Relaxed surfaces of LaMgRu (C2/m)

Miller indices refer to the conventional cell with roughly a = 11.3 Å, b = 5.1 Å, c = 5.2 Å, beta = 105.0°. A slab's termination, or an adsorbate's site, needn't be the most stable one. Unless it was free, the lattice is the bulk crystal's, which may come from another functional.

A (100) slab with CO added as an adsorbate (1 C, 4 La, 4 Mg, 1 O and 4 Ru atoms), relaxed in RPBE with the first 6 atoms held:
14
Lattice="5.1433 0 0 0 5.2087 0 0 0 24.5093" pbc="T T F"
Mg 0 2.479 6.579
La 2.572 5.105 6.948
Ru 2.572 2.135 7.607
Ru 0 3.717 8.951
La 0 0.889 9.576
Mg 2.572 3.532 9.962
Mg 2.572 1.095 12.166
La 0 3.537 12.334
Ru 0 0.728 13.08
La 2.57 4.537 14.922
Ru 2.57 1.958 15.057
Mg 5.141 1.882 15.524
C 2.569 1.982 16.931
O 2.568 1.981 18.116

A (100) slab (4 La, 4 Mg and 4 Ru atoms), relaxed in RPBE with the first 6 atoms held:
12
Lattice="5.1433 0 0 0 5.2087 0 0 0 24.5093" pbc="T T F"
Mg 0 2.479 6.579
La 2.572 5.105 6.948
Ru 2.572 2.135 7.607
Ru 0 3.717 8.951
La 0 0.889 9.576
Mg 2.572 3.532 9.962
Mg 2.572 0.992 12.04
La 0 3.633 12.427
Ru 0 0.821 13.03
Ru 2.572 2.402 14.391
La 2.572 4.632 15.055
Mg 0 2.042 15.41
